Relaxed point defects in NaGeB3O7 (Pna21)

Each is one defect in a periodic cell, named by the atoms that it adds and removes. Nearby atoms may have rearranged, and its site needn't be the most stable one. Unless it was free, the lattice is the bulk crystal's, which may come from another functional.

One Ge vacancy (B24Ge7Na8O56), relaxed in r2SCAN:
95
Lattice="0 -9.1124 -6.7851 0 18.2248 0 9.2232 9.1124 13.5702" pbc="T T T"
B 1.336 -5.276 -4.754
B 1.443 3.794 -4.505
O 0.362 -6.147 -4.427
O 0.562 2.806 -4.248
O 1.95 4.617 -3.485
Ge 2.189 0.673 -3.404
Ge 2.299 10.017 -3.269
B 0.081 11.653 -3.024
B 0.164 2.359 -2.893
O 0.657 10.318 -2.775
O 0.627 0.991 -2.667
O 2.83 -0.783 -2.619
B 1.728 -4.799 -2.456
B 1.733 4.161 -2.181
O 0.724 12.615 -2.082
O 0.844 3.223 -1.868
O 2.457 -4.029 -1.589
B 2.997 8.17 -1.391
B 3.259 -0.792 -1.321
O 2.448 4.914 -1.22
O 2.156 8.624 -0.459
O 2.754 0.114 -0.405
Na 0.885 1.586 -0.107
O 2.746 4.29 0.03
Na 0.964 10.659 0.075
Ge 2.379 14.485 0.153
B 4.509 7.398 0.253
B 4.497 -2.066 0.416
O 1.521 3.803 0.633
O 1.34 15.808 0.579
O 3.964 14.831 0.783
B 3.017 -0.109 0.945
B 2.212 8.109 0.942
O 1.846 13.012 0.967
O 1.294 7.044 1.161
O 3.611 7.595 1.234
O 3.882 -1.056 1.354
O 1.999 9.355 1.721
O 2.332 0.761 1.756
B 5.924 0.894 2.136
O 5.204 10.937 2.376
O 5.111 1.89 2.533
O 6.48 0 3.032
O 2.055 4.532 2.967
O 6.53 9.05 3.011
Na 3.725 15.494 3.129
Na 3.479 6.336 3.237
Ge 6.784 12.889 3.611
O 3.242 11.139 3.748
B 4.681 11.173 3.738
Ge 6.976 3.819 3.753
B 4.791 2.167 3.949
O 2.787 17.513 4.049
O 3.342 20.381 4.143
O 5.177 12.507 4.184
O 5.36 3.492 4.346
O 7.308 14.412 4.338
B 6.309 0.264 4.388
B 6.232 9.309 4.353
O 5.261 10.177 4.701
O 5.41 19.376 4.843
O 6.994 8.574 5.216
O 7.117 17.703 5.175
B 7.788 14.477 5.613
B 8.127 5.46 5.688
O 4.151 16.575 5.697
O 4.13 7.354 5.815
O 7.55 4.595 6.596
Na 5.49 11.908 6.595
O 7.292 13.625 6.588
Na 5.674 21.209 6.827
Ge 7.07 17.486 6.908
Ge 6.91 8.382 6.97
B 9.128 15.78 7.26
O 5.849 16.289 7.336
O 5.923 7.02 7.39
B 9.188 6.897 7.479
O 8.492 8.212 7.631
O 6.231 9.91 7.582
O 8.62 17.135 7.591
O 6.54 19.029 7.57
B 7.635 4.945 7.942
B 7.588 13.925 7.924
O 8.526 14.839 8.251
O 8.482 5.896 8.382
O 6.772 22.408 8.695
O 6.828 13.223 8.807
B 6.079 19.076 8.864
Na 8.364 7.523 10.155
Na 8.384 16.588 10.231
O 7.874 20.701 10.784
O 7.957 11.534 10.869
O 7.74 14.425 11.148
O 8.687 24.553 12.68
O 8.969 15.561 12.832
